Relaxed structures from a DFT study of the reaction GeH4(g) + Cl* → H* + GeH3Cl(g) (exchange with a surface group; the two bonds swap partners) at a surface Ge atom on Cl-covered Ge(110)

They can include metastable forms and reference structures, such as a clean host or a free molecule. Learned potentials proposed many of the starting structures, and made any amorphous part.

A slab (Cl12Ge60H12), relaxed in r2SCAN+rVV10 with the first 24 atoms held:
84
Lattice="12.0007 0 0 0 11.3144 0 0 0 30" pbc="T T F"
H 0 0.889 6
H 4 0.889 6
H 8.001 0.889 6
H 2 3.354 6
H 6 3.354 6
H 10.001 3.354 6
H 0 6.546 6
H 4 6.546 6
H 8.001 6.546 6
H 2 9.011 6
H 6 9.011 6
H 10.001 9.011 6
Ge 0 0 7.257
Ge 4 0 7.257
Ge 8.001 0 7.257
Ge 2 4.243 7.257
Ge 6 4.243 7.257
Ge 10.001 4.243 7.257
Ge 0 5.657 7.257
Ge 4 5.657 7.257
Ge 8.001 5.657 7.257
Ge 2 9.9 7.257
Ge 6 9.9 7.257
Ge 10.001 9.9 7.257
Ge 0 1.416 9.236
Ge 4 1.416 9.236
Ge 8 1.416 9.235
Ge 2 2.827 9.235
Ge 6 2.827 9.236
Ge 10 2.827 9.235
Ge 0 7.073 9.235
Ge 4 7.073 9.235
Ge 8 7.073 9.236
Ge 2 8.484 9.235
Ge 6 8.484 9.235
Ge 10.001 8.484 9.236
Ge 2 4.246 11.224
Ge 6 4.246 11.225
Ge 10 4.246 11.224
Ge 0 5.654 11.223
Ge 4 5.653 11.224
Ge 8 5.653 11.224
Ge 2 9.904 11.224
Ge 6 9.903 11.224
Ge 10 9.903 11.225
Ge 0 11.31 11.225
Ge 4 11.311 11.224
Ge 8 11.311 11.223
Ge 0 1.432 13.203
Ge 4 1.431 13.203
Ge 8.001 1.431 13.202
Ge 2 2.812 13.203
Ge 6.001 2.811 13.204
Ge 10 2.811 13.202
Ge 0 7.089 13.202
Ge 4 7.088 13.202
Ge 8 7.088 13.203
Ge 2 8.468 13.202
Ge 6 8.468 13.202
Ge 10 8.468 13.204
Ge 2 4.282 15.138
Ge 6 4.281 15.139
Ge 10.001 4.281 15.137
Ge -0.001 5.619 15.137
Ge 4 5.619 15.138
Ge 8 5.618 15.138
Ge 2 9.938 15.139
Ge 6 9.938 15.138
Ge 10 9.939 15.14
Ge 0 11.275 15.139
Ge 4 11.275 15.138
Ge 8 11.276 15.137
Cl 0.002 0.818 17.099
Cl 4.002 0.82 17.097
Cl 7.998 0.823 17.095
Cl 1.999 3.422 17.097
Cl 5.999 3.426 17.1
Cl 10.004 3.421 17.096
Cl 4 6.478 17.098
Cl 8.003 6.476 17.098
Cl 11.999 6.481 17.095
Cl 2.001 9.079 17.098
Cl 6.002 9.078 17.097
Cl 9.998 9.083 17.101

A slab (Cl12Ge61H16), relaxed in r2SCAN+rVV10 with the first 24 atoms held:
89
Lattice="12.0007 0 0 0 11.3144 0 0 0 30" pbc="T T F"
H 0 0.889 6
H 4 0.889 6
H 8.001 0.889 6
H 2 3.354 6
H 6 3.354 6
H 10.001 3.354 6
H 0 6.546 6
H 4 6.546 6
H 8.001 6.546 6
H 2 9.011 6
H 6 9.011 6
H 10.001 9.011 6
Ge 0 0 7.257
Ge 4 0 7.257
Ge 8.001 0 7.257
Ge 2 4.243 7.257
Ge 6 4.243 7.257
Ge 10.001 4.243 7.257
Ge 0 5.657 7.257
Ge 4 5.657 7.257
Ge 8.001 5.657 7.257
Ge 2 9.9 7.257
Ge 6 9.9 7.257
Ge 10.001 9.9 7.257
Ge 1.999 2.821 9.221
Ge 6 2.82 9.22
Ge 10 2.821 9.221
Ge 1.999 8.478 9.221
Ge 6 8.478 9.221
Ge 10 8.478 9.22
Ge -0.001 1.411 9.251
Ge 4 1.411 9.252
Ge 8 1.41 9.252
Ge 0 7.067 9.253
Ge 4 7.068 9.251
Ge 8 7.068 9.252
Ge 1.999 4.244 11.193
Ge 6 4.244 11.191
Ge 10 4.245 11.193
Ge 1.999 9.903 11.192
Ge 6 9.903 11.193
Ge 10 9.902 11.191
Ge -0.001 5.652 11.263
Ge 4 5.651 11.258
Ge 8 5.652 11.262
Ge 4 11.309 11.261
Ge 8.001 11.309 11.262
Ge 11.999 11.31 11.26
Ge 1.999 2.805 13.148
Ge 6 2.805 13.146
Ge 1.998 8.463 13.146
Ge 6.001 8.465 13.147
Ge 10 8.465 13.147
Ge 10 2.809 13.151
Ge 3.999 1.424 13.27
Ge 8.001 1.425 13.271
Ge 11.999 1.426 13.269
Ge 4 7.085 13.262
Ge 8 7.083 13.271
Ge 11.999 7.082 13.273
Ge 2 4.251 15.076
Ge 6 4.251 15.071
Ge 10 4.253 15.081
Ge 2 9.906 15.076
Ge 6.001 9.906 15.078
Ge 10 9.908 15.076
Ge 0.001 5.584 15.233
Ge 4 5.585 15.213
Ge 7.999 5.585 15.23
Ge 0.001 11.24 15.224
Ge 4 11.238 15.225
Ge 8 11.241 15.228
Cl 5.99 3.043 16.84
Cl 9.997 3.039 16.846
Cl 2.015 3.05 16.849
Cl 1.993 8.695 16.843
Cl 6.002 8.697 16.846
Cl 10.001 8.685 16.834
Cl 0.005 0.488 17.299
Cl 3.998 0.483 17.301
Cl 7.997 0.483 17.306
Cl 0.008 6.134 17.313
Cl 4 6.147 17.289
Cl 7.989 6.137 17.308
H 4.021 2.652 19.486
H 5.322 4.713 19.961
H 2.84 4.755 20.078
Ge 4.082 3.915 20.332
H 4.144 3.532 21.803

A slab (Cl12Ge61H16), relaxed in r2SCAN+rVV10 with the first 24 atoms held:
89
Lattice="12.0007 0 0 0 11.3144 0 0 0 30" pbc="T T F"
H 0 0.889 6
H 4 0.889 6
H 8.001 0.889 6
H 2 3.354 6
H 6 3.354 6
H 10.001 3.354 6
H 0 6.546 6
H 4 6.546 6
H 8.001 6.546 6
H 2 9.011 6
H 6 9.011 6
H 10.001 9.011 6
Ge 0 0 7.257
Ge 4 0 7.257
Ge 8.001 0 7.257
Ge 2 4.243 7.257
Ge 6 4.243 7.257
Ge 10.001 4.243 7.257
Ge 0 5.657 7.257
Ge 4 5.657 7.257
Ge 8.001 5.657 7.257
Ge 2 9.9 7.257
Ge 6 9.9 7.257
Ge 10.001 9.9 7.257
Ge 2 2.82 9.218
Ge 6 2.82 9.219
Ge 10 2.82 9.221
Ge 2 8.478 9.22
Ge 6 8.478 9.22
Ge 10 8.478 9.219
Ge 0 1.41 9.254
Ge 4 1.41 9.252
Ge 7.999 1.41 9.254
Ge -0.001 7.068 9.253
Ge 4 7.068 9.254
Ge 8 7.068 9.253
Ge 1.999 4.245 11.186
Ge 6 4.245 11.188
Ge 10 4.244 11.193
Ge 2 9.902 11.192
Ge 5.999 9.901 11.192
Ge 10 9.904 11.188
Ge -0.001 5.652 11.263
Ge 4 5.652 11.264
Ge 8 5.652 11.262
Ge -0.001 11.31 11.264
Ge 4 11.309 11.262
Ge 7.999 11.309 11.265
Ge 1.999 2.806 13.136
Ge 6 2.806 13.141
Ge 9.999 2.805 13.148
Ge 2 8.464 13.148
Ge 5.998 8.464 13.148
Ge 10 8.466 13.14
Ge 0 1.424 13.277
Ge 4 1.426 13.271
Ge 7.999 1.423 13.279
Ge 3.999 7.08 13.279
Ge 8 7.084 13.271
Ge 11.999 7.085 13.271
Ge 6.004 4.249 15.067
Ge 10 4.25 15.076
Ge 1.995 4.25 15.061
Ge 2.002 9.906 15.078
Ge 5.998 9.905 15.079
Ge 10.002 9.904 15.072
Ge 3.999 5.575 15.238
Ge 8.001 5.584 15.228
Ge 11.999 5.585 15.228
Ge 0.001 11.237 15.237
Ge 4 11.242 15.23
Ge 8.001 11.235 15.238
Cl 1.97 3.001 16.799
Cl 6.027 3.008 16.813
Cl 9.998 3.021 16.831
Cl 2.015 8.673 16.83
Cl 5.98 8.673 16.832
Cl 10.002 8.662 16.818
Cl 4 0.481 17.309
Cl 8.011 0.452 17.323
Cl 11.992 0.455 17.322
Cl 0.01 6.123 17.311
Cl 3.998 6.102 17.325
Cl 7.992 6.127 17.31
H 3.887 3.214 19.079
Ge 4.067 3.192 20.586
H 4.437 1.786 21.029
H 5.175 4.156 20.978
H 2.769 3.609 21.257

A slab (Cl12Ge61H16), relaxed in r2SCAN+rVV10 with the first 24 atoms held:
89
Lattice="12.0007 0 0 0 11.3144 0 0 0 30" pbc="T T F"
H 0 0.889 6
H 4 0.889 6
H 8.001 0.889 6
H 2 3.354 6
H 6 3.354 6
H 10.001 3.354 6
H 0 6.546 6
H 4 6.546 6
H 8.001 6.546 6
H 2 9.011 6
H 6 9.011 6
H 10.001 9.011 6
Ge 0 0 7.257
Ge 4 0 7.257
Ge 8.001 0 7.257
Ge 2 4.243 7.257
Ge 6 4.243 7.257
Ge 10.001 4.243 7.257
Ge 0 5.657 7.257
Ge 4 5.657 7.257
Ge 8.001 5.657 7.257
Ge 2 9.9 7.257
Ge 6 9.9 7.257
Ge 10.001 9.9 7.257
Ge -0.001 1.422 9.219
Ge 4 1.422 9.22
Ge 8.001 1.422 9.219
Ge 0 7.079 9.22
Ge 4 7.082 9.215
Ge 8 7.079 9.221
Ge 1.999 2.832 9.252
Ge 6.001 2.831 9.252
Ge 10 2.833 9.253
Ge 1.999 8.49 9.253
Ge 6.001 8.49 9.253
Ge 10 8.489 9.253
Ge -0.001 5.656 11.192
Ge 4 5.654 11.179
Ge 8 5.656 11.193
Ge 4 11.312 11.191
Ge 8.001 11.313 11.19
Ge 11.999 11.313 11.189
Ge 1.999 4.248 11.262
Ge 6 4.248 11.261
Ge 10 4.248 11.263
Ge 1.999 9.906 11.263
Ge 6.001 9.906 11.263
Ge 10 9.905 11.262
Ge 3.999 1.433 13.146
Ge 8 1.436 13.144
Ge 11.999 1.435 13.144
Ge -0.001 7.094 13.147
Ge 4 7.096 13.126
Ge 8.001 7.095 13.148
Ge 1.999 2.815 13.271
Ge 5.999 2.816 13.271
Ge 10 2.818 13.274
Ge 2 8.475 13.273
Ge 6 8.476 13.273
Ge 10.001 8.478 13.275
Ge 3.999 5.647 15.045
Ge -0.001 5.653 15.077
Ge 8 5.653 15.079
Ge 0.002 11.31 15.074
Ge 4 11.307 15.078
Ge 7.998 11.31 15.075
Ge 1.999 4.319 15.226
Ge 6 4.32 15.226
Ge 10 4.32 15.232
Ge 2 9.973 15.234
Ge 5.999 9.974 15.234
Ge 10 9.981 15.233
Cl 0.011 1.239 16.82
Cl 3.999 1.228 16.828
Cl 7.99 1.237 16.822
Cl 0.006 6.882 16.832
Cl 3.996 6.925 16.766
Cl 7.993 6.877 16.836
Cl 2.018 3.793 17.312
Cl 5.983 3.792 17.311
Cl 10 3.776 17.314
Cl 1.996 9.438 17.318
Cl 6.003 9.436 17.317
Cl 9.999 9.431 17.312
H 4.04 4.963 19.677
H 5.374 7.056 19.799
H 2.895 7.157 19.87
Ge 4.117 6.353 20.288
H 4.157 6.238 21.805

A slab (Cl11Ge60H13), relaxed in r2SCAN+rVV10 with the first 24 atoms held:
84
Lattice="12.0007 0 0 0 11.3144 0 0 0 30" pbc="T T F"
H 0 0.889 6
H 4 0.889 6
H 8.001 0.889 6
H 2 3.354 6
H 6 3.354 6
H 10.001 3.354 6
H 0 6.546 6
H 4 6.546 6
H 8.001 6.546 6
H 2 9.011 6
H 6 9.011 6
H 10.001 9.011 6
Ge 0 0 7.257
Ge 4 0 7.257
Ge 8.001 0 7.257
Ge 2 4.243 7.257
Ge 6 4.243 7.257
Ge 10.001 4.243 7.257
Ge 0 5.657 7.257
Ge 4 5.657 7.257
Ge 8.001 5.657 7.257
Ge 2 9.9 7.257
Ge 6 9.9 7.257
Ge 10.001 9.9 7.257
Ge 4 1.421 9.238
Ge 8.003 1.414 9.241
Ge 11.999 1.414 9.24
Ge 1.994 2.825 9.238
Ge 6.006 2.825 9.238
Ge 10.001 2.822 9.222
Ge 4 7.071 9.225
Ge 8.005 7.069 9.246
Ge 11.996 7.069 9.247
Ge 1.999 8.478 9.221
Ge 6.002 8.478 9.221
Ge 10.001 8.492 9.248
Ge 0.008 0.008 11.244
Ge 4 0.006 11.233
Ge 7.993 0.008 11.247
Ge 1.995 4.24 11.233
Ge 6.006 4.24 11.232
Ge 10 4.226 11.21
Ge 4 5.634 11.192
Ge 8.009 5.648 11.243
Ge 11.992 5.648 11.246
Ge 1.999 9.912 11.188
Ge 6.002 9.912 11.189
Ge 10.001 9.918 11.244
Ge 4.001 7.067 13.143
Ge 2.005 8.445 13.122
Ge 5.997 8.445 13.123
Ge 4 1.439 13.229
Ge 2.015 2.847 13.247
Ge 5.985 2.846 13.247
Ge 10 2.77 13.167
Ge 8.012 7.085 13.232
Ge 11.99 7.085 13.236
Ge 10.001 8.49 13.231
Ge 0.032 1.427 13.25
Ge 7.969 1.426 13.254
Ge 10.001 4.236 15.077
Ge 2.028 9.865 15.069
Ge 5.972 9.863 15.072
Ge 4.001 11.242 15.141
Ge 2.057 4.356 15.175
Ge 5.945 4.356 15.172
Ge 8.015 5.598 15.174
Ge 11.988 5.598 15.18
Ge 4.001 5.771 15.172
Ge 10.001 9.964 15.187
Ge 0.047 11.241 15.188
Ge 7.953 11.24 15.194
H 4.001 6.623 16.431
Cl 9.994 3.15 16.925
Cl 2.134 8.727 16.895
Cl 5.857 8.731 16.9
Cl 4 0.719 17.131
Cl 2.103 3.466 17.129
Cl 5.903 3.464 17.125
Cl 10.006 9.092 17.143
Cl 0.217 0.721 17.172
Cl 7.784 0.712 17.182
Cl 8.14 6.375 17.171
Cl 11.86 6.366 17.18
